Relaxed structures from a DFT study of a Ga dangling bond (backed by three N) near the interface of SiO2 on the polar faces of Al0.25Ga0.75N

They can include metastable forms and reference structures, such as a clean host or a free molecule. Learned potentials proposed many of the starting structures, and made any amorphous part.

A reaction's end (Al20ClGa59H6N75O73Si33, net moment 1 μB), relaxed in r2SCAN:
267
Lattice="11.4786 0 0 -0.4415 11.4701 0 0.8757 -0.6175 24.9292" pbc="T T T"
N 2.27 8.848 0.442
N 8.463 7.191 0.498
N 4.595 11.064 0.566
N 9.37 4.166 0.668
N 6.214 4.904 0.735
N 3.272 5.728 0.698
N 0.131 6.453 0.682
N 5.398 7.94 0.667
N 1.005 3.4 0.833
N 10.718 9.564 0.834
N 7.75 10.334 0.824
N 1.836 0.414 0.873
N 10.341 1.144 0.919
N 7.19 1.913 0.854
N 4.1 2.707 0.948
Ga 8 5.415 1.246
Ga 1.892 7.034 1.248
Ga 10.262 7.714 1.223
Ga 4.068 9.304 1.201
Ga 6.758 0.092 1.33
Ga 3.713 0.853 1.282
Ga 11.123 4.705 1.315
Ga 7.186 8.527 1.298
Al 1.015 10.065 1.274
Ga 8.976 2.401 1.389
Ga 2.756 3.987 1.409
Al 4.992 6.184 1.364
Al 9.451 10.862 1.415
Al 0.56 1.665 1.45
Ga 5.878 3.179 1.491
N 7.996 5.451 3.231
N 1.942 7.008 3.238
N 10.239 7.717 3.199
N 7.122 8.489 3.244
N 4.076 9.226 3.205
N 1.067 9.978 3.189
N 6.737 0.093 3.28
N 3.696 0.858 3.264
N 0.592 1.652 3.312
N 8.932 2.412 3.333
N 2.776 4.002 3.343
N 11.135 4.692 3.261
N 4.975 6.221 3.268
N 9.406 10.797 3.288
N 5.872 3.211 3.403
Ga 1.92 0.329 3.847
Ga 10.741 9.5 3.836
Ga 10.283 1.129 3.899
Ga 4.085 2.656 3.932
Ga 1.001 3.447 3.926
Ga 9.357 4.216 3.906
Al 6.284 4.977 3.917
Al 3.233 5.746 3.898
Ga 0.132 6.478 3.854
Ga 8.474 7.223 3.875
Al 5.391 7.989 3.858
Al 2.353 8.754 3.86
Ga 7.619 10.278 3.895
Ga 4.538 11.021 3.898
Ga 7.167 1.874 3.953
N 1.906 0.331 5.793
N 10.27 1.116 5.831
N 6.287 4.966 5.817
N 3.203 5.741 5.806
N 0.154 6.438 5.829
N 8.473 7.239 5.827
N 5.38 8.019 5.774
N 2.377 8.72 5.785
N 10.725 9.501 5.781
N 7.572 10.307 5.848
N 7.139 1.832 5.89
N 4.074 2.646 5.878
N 0.966 3.452 5.858
N 9.406 4.221 5.852
N 4.561 10.999 5.866
Ga 0.578 1.625 6.404
Ga 8.928 2.407 6.419
Al 11.145 4.688 6.443
Al 1.895 6.967 6.399
Ga 10.258 7.719 6.413
Al 4.109 9.249 6.441
Ga 1.019 10.01 6.392
Ga 9.377 10.781 6.4
Al 6.72 0.079 6.479
Ga 3.669 0.832 6.457
Ga 5.855 3.182 6.494
Ga 2.748 3.949 6.464
Ga 8.041 5.46 6.513
Ga 4.976 6.242 6.503
Ga 7.14 8.508 6.491
N 0.61 1.577 8.332
N 8.914 2.399 8.329
N 11.145 4.642 8.336
N 1.898 6.929 8.303
N 1.019 10.047 8.346
N 9.377 10.772 8.33
N 6.708 0.09 8.381
N 3.632 0.866 8.414
N 2.777 3.897 8.425
N 10.222 7.719 8.351
N 4.146 9.22 8.359
N 5.819 3.217 8.458
N 7.994 5.434 8.47
N 5.022 6.236 8.51
N 7.102 8.484 8.461
Al 1.888 0.338 8.926
Ga 10.266 1.125 8.869
Ga 0.083 6.445 8.921
Ga 2.351 8.729 8.874
Ga 10.698 9.497 8.934
Ga 7.17 1.887 9.021
Al 4.086 2.637 8.962
Ga 0.979 3.352 9.024
Ga 9.369 4.153 9.024
Ga 3.239 5.678 9.035
Ga 7.616 10.288 9.024
Ga 8.466 7.23 9.104
Ga 4.512 11.027 9.06
Al 6.287 4.942 9.151
Al 5.397 8.003 9.159
N 10.269 1.185 10.737
N 1.852 0.295 10.816
N 4.062 2.641 10.825
N 11.594 6.46 10.838
N 2.319 8.654 10.819
N 9.398 4.088 10.95
N 10.717 9.499 10.891
N 7.234 1.888 10.957
N 0.952 3.236 11.015
N 8.484 7.239 11.049
N 7.69 10.323 10.961
N 6.298 4.931 11.119
N 3.17 5.696 11.087
N 5.336 8.065 11.131
N 4.458 10.999 11.061
Al 1.82 6.934 11.243
Ga 1.024 9.974 11.252
Ga 9.5 10.892 11.406
Ga 3.611 0.901 11.509
Al 8.995 2.329 11.541
Ga 2.722 3.849 11.516
Ga 11.168 4.651 11.514
Ga 6.742 0.116 11.596
Al 0.482 1.4 11.561
Ga 5.835 3.076 11.598
Ga 8.156 5.41 11.7
Ga 10.276 7.727 11.697
Ga 7.208 8.573 11.739
Al 3.92 9.263 11.702
Ga 4.989 6.233 11.844
O 11.217 0.254 12.879
O 5.359 2.207 13.142
H 2.721 3.143 13.129
O 9.299 1.974 13.222
O 11.534 5.166 13.224
H 10.556 7.912 13.194
O 2.927 9.274 13.199
O 6.868 -0.11 13.358
O 8.856 5.364 13.376
Cl 2.408 1.405 13.48
O 7.46 8.911 13.521
O 4.987 6.177 13.676
Si 10.155 0.861 14.021
Si 10.243 5.284 14.188
Si 7.331 10.361 14.231
O 8.823 11.04 14.448
Si 5.459 2.518 14.714
Si 3.134 9.34 14.822
O 6.671 3.598 14.853
O 3.98 10.692 14.994
O 4.023 3.142 15.143
O 11.029 1.495 15.23
O 10.32 3.99 15.157
Si 4.398 6.492 15.15
O 10.316 6.561 15.214
O 3.945 8.032 15.253
O 3.07 5.54 15.379
O 1.383 3.405 15.618
O 5.79 1.284 15.707
O 6.55 10.331 15.659
O 1.828 9.413 15.786
Si 11.315 2.967 15.883
Si 2.874 4.003 15.871
Si 5.63 -0.308 15.951
O 8.046 5.545 16.034
Si 7.415 4.047 16.204
O 5.403 6.348 16.436
Si 9.185 6.679 16.354
O 8.738 8.245 16.509
O 8.433 2.908 16.731
O 10.953 9.715 16.702
Si 1 9.414 17.181
O 3.144 3.886 17.438
O 6.284 4.128 17.377
Si 9.501 9.406 17.358
O 4.713 10.788 17.442
O 10.911 2.942 17.468
O 8.593 10.727 17.61
Si 5.867 5.628 17.826
O 9.745 6.265 17.82
O 1.095 7.996 18.002
Si 9.381 2.888 18.052
O 1.505 10.589 18.212
O 7.184 6.201 18.623
Si 3.272 4.679 18.82
O 9.146 1.542 18.895
O 4.624 5.581 18.854
O 9.869 8.897 18.86
Si 5.404 -0.306 18.986
Si 8.538 0.051 18.956
O 8.955 4.13 19.017
O 1.995 5.648 18.981
Si 8.723 5.739 18.969
O 6.954 0.085 19.122
O 4.554 1.041 19.283
Si 1.506 7.143 19.333
Si 1.707 -0.332 19.736
O 3.364 3.506 19.907
O 4.543 9.856 19.872
O 2.086 1.226 19.96
O 2.755 7.896 20.024
O 11.207 10.875 20.13
Si 3.543 1.932 20.182
Si 9.981 9.83 20.185
O 8.66 10.744 20.271
O 9.134 6.405 20.373
O 11.76 6.923 20.395
Si 3.344 9.211 20.752
O 2.173 10.328 20.806
Si 10.348 7.138 21.143
O 10.136 8.731 21.342
O 4.202 1.951 21.655
O 5.785 -0.188 22.068
O 3.665 8.769 22.293
Si 5.203 1.186 22.639
O 10.21 6.509 22.669
O 6.167 8.652 23.131
O 5.355 4.234 23.196
O 1.583 7.309 23.206
O 11.487 4.249 23.273
O 2.744 4.715 23.322
O 10.168 1.918 23.369
O 6.398 1.966 23.416
O 8.77 4.119 23.354
O 7.412 6.275 23.384
O 8.18 -0.542 23.55
O 1.539 0.894 23.492
O 4.67 6.637 23.519
O 8.733 8.35 23.543
Ga 5.994 10.388 23.495
Si 2.686 8.403 23.554
O 10.318 10.37 23.612
Ga 7.007 3.748 23.72
Ga 1.172 5.579 23.654
Si 8.967 6.77 23.688
O 1.928 9.858 23.686
O 4.129 0.585 23.781
Si 10.191 3.465 23.778
Si 4.194 5.099 23.82
Si 6.149 7.251 23.814
Ga 11.266 0.61 23.867
Si 2.68 -0.066 24.044
Si 8.841 9.877 23.982
H 1.91 2.767 24.736
H 11.545 9.039 24.742
H 8.023 1.271 24.758
H 5.092 2.144 24.866

A reaction's end (Al20ClGa59H6N75O73Si33, net moment 1 μB), relaxed in r2SCAN:
267
Lattice="11.4786 0 0 -0.4415 11.4701 0 0.8757 -0.6175 24.9292" pbc="T T T"
N 2.242 8.847 0.431
N 8.436 7.192 0.502
N 4.565 11.059 0.562
N 9.34 4.164 0.66
N 6.186 4.9 0.725
N 3.24 5.724 0.692
N 0.1 6.453 0.674
N 5.371 7.934 0.664
N 7.161 1.908 0.844
N 0.973 3.399 0.823
N 10.694 9.566 0.823
N 7.722 10.325 0.814
N 1.81 0.413 0.85
N 10.313 1.143 0.912
N 4.069 2.704 0.936
Ga 7.971 5.411 1.243
Ga 1.861 7.033 1.242
Ga 10.236 7.717 1.221
Ga 4.038 9.298 1.197
Ga 6.731 0.089 1.325
Ga 3.681 0.852 1.28
Ga 11.093 4.705 1.312
Ga 7.156 8.523 1.3
Al 0.988 10.067 1.27
Al 0.532 1.664 1.442
Ga 8.946 2.4 1.382
Ga 2.723 3.984 1.404
Al 4.961 6.178 1.358
Al 9.423 10.86 1.408
Ga 5.847 3.175 1.479
N 7.962 5.452 3.224
N 1.906 7.014 3.23
N 10.207 7.723 3.194
N 7.086 8.49 3.24
N 4.037 9.227 3.196
N 1.031 9.986 3.182
N 6.701 0.096 3.273
N 3.656 0.86 3.257
N 0.558 1.655 3.303
N 8.897 2.415 3.324
N 2.739 4.006 3.335
N 11.101 4.697 3.256
N 4.938 6.222 3.259
N 9.371 10.8 3.28
N 5.837 3.213 3.389
Ga 10.707 9.506 3.835
Ga 1.881 0.334 3.853
Ga 10.248 1.133 3.893
Ga 7.132 1.88 3.947
Ga 4.05 2.661 3.923
Ga 0.965 3.45 3.925
Ga 9.323 4.218 3.901
Al 6.247 4.978 3.908
Al 3.193 5.751 3.893
Ga 0.098 6.484 3.853
Ga 8.442 7.225 3.868
Al 5.351 7.99 3.85
Al 2.313 8.76 3.857
Ga 7.584 10.281 3.888
Ga 4.5 11.024 3.89
N 1.856 0.343 5.799
N 10.227 1.124 5.823
N 9.368 4.225 5.846
N 6.245 4.971 5.804
N 3.155 5.754 5.798
N 0.113 6.453 5.826
N 8.437 7.245 5.817
N 5.332 8.026 5.761
N 2.327 8.735 5.781
N 10.684 9.514 5.78
N 7.53 10.313 5.839
N 7.101 1.843 5.883
N 4.034 2.656 5.861
N 0.924 3.462 5.854
N 4.513 11.006 5.854
Ga 0.525 1.641 6.415
Ga 8.891 2.413 6.422
Al 11.106 4.703 6.439
Al 1.853 6.982 6.406
Ga 10.218 7.734 6.415
Al 4.059 9.255 6.432
Ga 0.973 10.022 6.406
Ga 9.334 10.792 6.396
Al 6.673 0.089 6.459
Ga 3.626 0.848 6.451
Ga 5.807 3.189 6.492
Ga 2.71 3.959 6.462
Ga 7.999 5.464 6.499
Ga 4.931 6.244 6.493
Ga 7.096 8.509 6.469
N 0.538 1.605 8.345
N 8.877 2.408 8.336
N 11.102 4.674 8.326
N 1.852 6.96 8.311
N 4.087 9.223 8.348
N 9.316 10.784 8.327
N 6.65 0.103 8.352
N 3.583 0.887 8.399
N 2.742 3.915 8.41
N 10.178 7.747 8.356
N 7.052 8.48 8.431
N 0.959 10.072 8.371
N 5.768 3.226 8.453
N 7.951 5.44 8.45
N 4.978 6.237 8.485
Al 1.839 0.381 8.913
Ga 10.203 1.121 8.903
Ga 11.519 6.471 8.925
Ga 2.296 8.755 8.902
Ga 7.12 1.899 9.001
Al 4.031 2.654 8.993
Ga 0.953 3.398 9.023
Ga 9.332 4.172 9.015
Ga 10.629 9.524 8.958
Ga 7.543 10.288 8.976
Ga 4.455 11.035 9.032
Al 6.244 4.952 9.135
Ga 3.195 5.69 9.053
Ga 8.423 7.231 9.083
Al 5.346 7.997 9.124
N 1.794 0.381 10.792
N 10.175 1.14 10.8
N 11.549 6.505 10.842
N 7.184 1.892 10.931
N 4.012 2.638 10.856
N 9.357 4.112 10.937
N 2.24 8.729 10.878
N 10.626 9.556 10.945
N 7.563 10.302 10.901
N 0.915 3.306 10.98
N 8.45 7.236 11.025
N 4.402 10.98 11.012
N 6.261 4.944 11.098
N 3.131 5.749 11.056
N 5.293 8.045 11.084
Al 1.781 6.971 11.242
Ga 0.934 10.075 11.218
Ga 9.308 10.862 11.443
Ga 6.649 0.126 11.524
Ga 3.566 0.889 11.508
Al 0.429 1.528 11.462
Al 8.925 2.369 11.535
Ga 11.134 4.683 11.508
Ga 5.781 3.094 11.569
Ga 2.688 3.869 11.732
Ga 8.111 5.418 11.705
Ga 10.227 7.741 11.706
Ga 7.137 8.536 11.658
Al 3.913 9.242 11.68
Ga 4.924 6.221 11.816
O 11.559 0.854 13.03
O 9.231 2.144 13.237
O 5.488 2.257 13.158
O 11.457 5.194 13.225
H 10.48 7.917 13.209
O 6.765 -0.184 13.294
O 3.171 9.059 13.297
O 8.782 5.373 13.402
O 7.477 8.88 13.437
Cl 2.915 0.68 13.645
O 5.013 6.215 13.662
O 8.968 11.058 13.745
Si 10.229 1.078 13.912
Si 7.431 10.376 14.008
Si 10.18 5.288 14.2
H 4.233 -0.254 14.492
Si 5.478 2.517 14.723
Si 3.223 9.11 14.897
O 6.658 3.595 14.988
O 4.212 10.496 15.09
O 4.006 3.015 15.162
O 10.305 4.014 15.195
Si 4.444 6.353 15.159
O 10.273 6.565 15.236
O 3.087 5.432 15.298
O 10.755 1.483 15.393
O 4.011 7.886 15.497
O 1.344 3.287 15.582
O 6.912 10.455 15.564
O 5.814 1.218 15.668
Si 2.835 3.904 15.811
O 1.91 9.37 15.799
Si 11.258 2.954 15.926
Si 5.957 -0.335 15.995
O 8.073 5.492 16.141
Si 7.441 3.994 16.323
O 5.469 6.138 16.411
Si 9.192 6.654 16.42
O 8.745 8.226 16.597
O 10.986 9.659 16.72
O 8.466 2.851 16.824
Si 1.037 9.351 17.189
O 3.093 3.88 17.389
Si 9.544 9.373 17.429
O 10.945 3.001 17.534
O 6.351 4.041 17.54
O 5.078 10.677 17.456
O 8.653 10.707 17.709
Si 5.899 5.559 17.876
O 9.771 6.254 17.884
O 1.124 7.932 17.999
Si 9.43 2.886 18.138
O 1.573 10.529 18.192
O 7.192 6.188 18.675
Si 3.278 4.643 18.777
O 4.606 5.581 18.832
O 9.946 8.872 18.921
Si 5.542 -0.375 19.03
O 9.249 1.533 18.989
O 2.002 5.595 19.013
Si 8.737 5.735 19.028
Si 8.638 0.047 19.068
O 8.975 4.127 19.093
O 4.601 0.932 19.199
O 7.055 0.095 19.283
Si 1.526 7.093 19.35
Si 1.789 -0.359 19.708
O 3.462 3.446 19.822
O 2.149 1.206 19.879
O 4.627 9.772 19.857
O 2.767 7.879 20.018
Si 3.621 1.876 20.1
O 11.302 10.848 20.133
Si 10.082 9.805 20.244
O 9.14 6.428 20.421
O 11.782 6.867 20.411
O 8.77 10.726 20.366
Si 3.4 9.173 20.749
O 2.28 10.34 20.778
Si 10.388 7.114 21.184
O 10.254 8.712 21.397
O 4.271 1.911 21.57
O 5.76 -0.235 22.075
O 3.673 8.73 22.293
Si 5.209 1.162 22.622
O 10.224 6.487 22.706
O 6.163 8.635 23.128
O 5.318 4.192 23.206
O 1.562 7.307 23.196
O 8.748 4.111 23.341
O 11.474 4.226 23.269
O 2.719 4.716 23.31
O 6.406 1.942 23.392
O 10.135 1.91 23.362
O 7.403 6.265 23.384
O 8.157 -0.553 23.542
O 1.508 0.89 23.47
O 4.666 6.612 23.508
O 8.731 8.343 23.52
Si 2.667 8.399 23.546
Ga 5.975 10.364 23.511
O 1.927 9.864 23.645
O 10.295 10.369 23.607
O 4.096 0.617 23.749
Ga 6.987 3.732 23.712
Ga 1.144 5.574 23.65
Si 8.955 6.764 23.695
Si 10.167 3.457 23.772
Si 4.169 5.084 23.817
Si 6.135 7.236 23.814
Ga 11.24 0.609 23.863
Si 2.659 -0.06 24.02
Si 8.82 9.868 23.974
H 7.995 1.264 24.748
H 1.876 2.769 24.727
H 11.519 9.041 24.731
H 5.045 2.141 24.854

A reaction's end (Al20ClGa59H6N75O73Si33, net moment 1 μB), relaxed in r2SCAN:
267
Lattice="11.4786 0 0 -0.4415 11.4701 0 0.8757 -0.6175 24.9292" pbc="T T T"
N 2.262 8.825 0.428
N 8.456 7.172 0.483
N 4.59 11.039 0.55
N 9.363 4.145 0.647
N 5.391 7.918 0.648
N 6.207 4.882 0.715
N 3.266 5.704 0.677
N 0.123 6.43 0.664
N 7.182 1.89 0.836
N 0.998 3.378 0.815
N 10.71 9.541 0.817
N 7.743 10.312 0.807
N 1.829 0.391 0.859
N 10.336 1.123 0.902
N 4.093 2.684 0.93
Ga 7.993 5.393 1.228
Ga 1.886 7.009 1.23
Ga 10.255 7.692 1.207
Ga 4.061 9.281 1.187
Ga 6.751 0.069 1.316
Ga 3.707 0.829 1.264
Ga 11.116 4.682 1.299
Al 4.985 6.161 1.345
Ga 7.178 8.506 1.284
Al 1.005 10.043 1.259
Al 0.554 1.644 1.436
Ga 8.969 2.379 1.368
Ga 2.749 3.964 1.391
Al 9.445 10.839 1.397
Ga 5.872 3.157 1.472
N 3.691 0.832 3.244
N 11.127 4.669 3.244
N 7.988 5.428 3.212
N 4.968 6.196 3.248
N 1.937 6.983 3.217
N 10.232 7.696 3.182
N 7.116 8.465 3.226
N 4.069 9.2 3.188
N 1.06 9.953 3.17
N 6.732 0.068 3.265
N 0.587 1.628 3.295
N 8.925 2.388 3.31
N 2.771 3.977 3.325
N 9.401 10.773 3.268
N 5.867 3.188 3.383
Ga 1.915 0.303 3.828
Ga 0.126 6.458 3.833
Al 5.386 7.963 3.839
Al 2.345 8.729 3.843
Ga 10.736 9.479 3.823
Ga 10.275 1.105 3.879
Ga 7.162 1.852 3.935
Ga 4.081 2.629 3.912
Ga 0.995 3.423 3.909
Ga 9.347 4.191 3.883
Al 6.276 4.953 3.901
Al 3.226 5.722 3.879
Ga 8.468 7.2 3.858
Ga 7.617 10.253 3.877
Ga 4.533 10.996 3.883
N 1.903 0.302 5.77
N 10.262 1.092 5.807
N 0.959 3.429 5.84
N 9.39 4.195 5.825
N 6.277 4.939 5.802
N 3.196 5.716 5.785
N 0.147 6.422 5.804
N 8.468 7.215 5.809
N 5.378 7.988 5.752
N 2.367 8.692 5.766
N 10.723 9.481 5.768
N 7.572 10.278 5.829
N 4.557 10.97 5.849
N 7.137 1.809 5.871
N 4.073 2.616 5.856
Ga 3.662 0.804 6.442
Ga 0.572 1.592 6.378
Ga 8.926 2.381 6.406
Ga 2.749 3.921 6.44
Al 11.129 4.673 6.402
Al 1.888 6.939 6.385
Ga 10.251 7.701 6.398
Al 4.102 9.214 6.414
Ga 1.017 9.987 6.385
Ga 9.375 10.76 6.389
Al 6.722 0.053 6.453
Ga 5.849 3.153 6.48
Ga 8.033 5.436 6.492
Ga 4.966 6.215 6.488
Ga 7.134 8.483 6.475
N 6.724 0.063 8.348
N 0.606 1.544 8.299
N 8.915 2.374 8.319
N 11.11 4.643 8.28
N 1.893 6.894 8.293
N 10.214 7.706 8.337
N 4.139 9.167 8.319
N 1.022 10.026 8.344
N 9.381 10.755 8.319
N 3.631 0.831 8.395
N 2.781 3.86 8.396
N 7.096 8.458 8.446
N 5.817 3.184 8.451
N 7.981 5.415 8.45
N 5.008 6.202 8.497
Al 1.887 0.325 8.933
Ga 10.274 1.105 8.875
Ga 0.948 3.348 8.926
Ga 0.071 6.427 8.898
Ga 2.349 8.697 8.863
Ga 10.698 9.48 8.928
Ga 7.173 1.854 8.999
Al 4.082 2.593 8.96
Ga 9.356 4.135 9.001
Ga 3.229 5.632 9.032
Ga 7.626 10.26 9.006
Ga 4.524 10.975 8.999
Al 6.278 4.92 9.127
Ga 8.461 7.208 9.09
Al 5.391 7.968 9.142
N 10.275 1.177 10.748
N 1.837 0.288 10.837
N 4.069 2.589 10.835
N 0.886 3.272 10.841
N 11.579 6.452 10.816
N 2.317 8.616 10.812
N 9.367 4.074 10.928
N 10.722 9.481 10.886
N 7.721 10.287 10.945
N 4.52 10.884 10.942
N 7.219 1.85 10.956
N 8.481 7.213 11.04
N 6.287 4.907 11.107
N 3.143 5.617 11.116
N 5.337 7.998 11.118
Al 1.812 6.89 11.227
Ga 1.028 9.955 11.243
Ga 2.644 3.727 11.44
Ga 9.529 10.886 11.419
Ga 6.749 0.036 11.528
Al 8.991 2.314 11.534
Ga 5.828 3.063 11.496
Ga 11.145 4.642 11.465
Ga 3.617 0.747 11.555
Al 0.5 1.457 11.595
Ga 8.144 5.391 11.693
Ga 10.275 7.712 11.679
Ga 7.205 8.542 11.723
Al 3.938 9.213 11.667
Ga 4.962 6.186 11.85
O 11.217 0.254 12.903
H 4.758 1.538 13.077
O 9.306 2.001 13.223
O 11.457 5.128 13.197
H 10.53 7.886 13.182
O 2.972 9.255 13.185
O 6.821 -0.084 13.32
Cl 1.944 2.347 13.277
O 5.396 2.296 13.277
O 8.781 5.314 13.395
O 7.421 8.937 13.501
O 4.98 6.153 13.692
Si 10.153 0.881 14.027
Si 10.187 5.258 14.182
Si 7.297 10.392 14.2
O 8.783 11.074 14.432
Si 3.138 9.339 14.807
Si 5.419 2.571 14.922
O 6.6 3.657 14.957
O 3.958 10.711 15.011
O 3.931 3.077 15.215
O 10.281 4.002 15.202
Si 4.385 6.489 15.16
O 10.275 6.558 15.189
O 10.996 1.513 15.267
O 3.95 8.035 15.259
O 3.057 5.529 15.377
O 6.534 10.348 15.639
O 5.78 1.28 15.794
O 1.322 3.473 15.827
O 1.826 9.402 15.769
Si 11.259 2.979 15.95
Si 2.832 4.024 15.944
Si 5.61 -0.33 15.981
O 8.019 5.585 16.069
Si 7.397 4.1 16.287
Si 9.182 6.705 16.36
O 5.362 6.347 16.472
O 8.745 8.273 16.514
O 10.958 9.735 16.705
O 8.386 2.927 16.777
Si 1.006 9.414 17.17
Si 9.508 9.432 17.365
O 10.845 2.936 17.53
O 3.248 3.943 17.478
O 6.279 4.174 17.469
O 4.703 10.745 17.463
O 8.605 10.759 17.627
O 9.739 6.282 17.826
Si 5.847 5.683 17.882
O 1.089 7.99 17.987
Si 9.323 2.906 18.11
O 1.522 10.58 18.209
O 7.176 6.277 18.637
Si 3.296 4.712 18.876
O 4.628 5.643 18.94
O 9.872 8.913 18.864
Si 5.394 -0.325 19.002
Si 8.528 0.054 18.985
O 9.077 1.568 18.959
O 8.904 4.171 19.048
O 1.992 5.649 18.992
Si 8.707 5.786 18.982
O 6.945 0.049 19.134
O 4.558 1.038 19.277
Si 1.492 7.145 19.327
Si 1.713 -0.326 19.725
O 2.091 1.235 19.937
O 3.377 3.515 19.937
O 4.533 9.842 19.885
O 2.73 7.906 20.025
O 11.209 10.896 20.112
Si 3.548 1.933 20.18
Si 9.991 9.842 20.19
O 8.664 10.746 20.291
O 9.117 6.451 20.383
O 11.746 6.916 20.383
Si 3.327 9.21 20.761
O 2.168 10.341 20.81
Si 10.351 7.152 21.15
O 10.17 8.747 21.348
O 4.198 1.929 21.655
O 5.787 -0.207 22.055
O 3.655 8.759 22.294
Si 5.201 1.161 22.633
O 10.215 6.503 22.666
O 6.162 8.629 23.108
O 5.351 4.214 23.173
O 11.48 4.229 23.25
O 1.576 7.286 23.188
O 10.164 1.897 23.348
O 8.764 4.098 23.331
O 2.739 4.694 23.3
O 6.393 1.945 23.408
O 7.408 6.255 23.367
O 8.173 -0.563 23.532
O 1.535 0.873 23.473
O 4.664 6.615 23.5
O 8.725 8.332 23.522
Si 2.673 8.382 23.549
Ga 5.988 10.362 23.482
Ga 1.166 5.555 23.638
O 10.311 10.352 23.602
Ga 7.002 3.729 23.703
Si 8.961 6.754 23.676
O 1.908 9.834 23.678
O 4.125 0.55 23.768
Si 10.185 3.445 23.758
Si 4.189 5.077 23.8
Si 6.142 7.23 23.796
Ga 11.263 0.592 23.852
Si 2.671 -0.09 24.03
Si 8.834 9.858 23.967
H 8.014 1.246 24.739
H 1.903 2.744 24.719
H 11.538 9.017 24.725
H 5.087 2.123 24.849
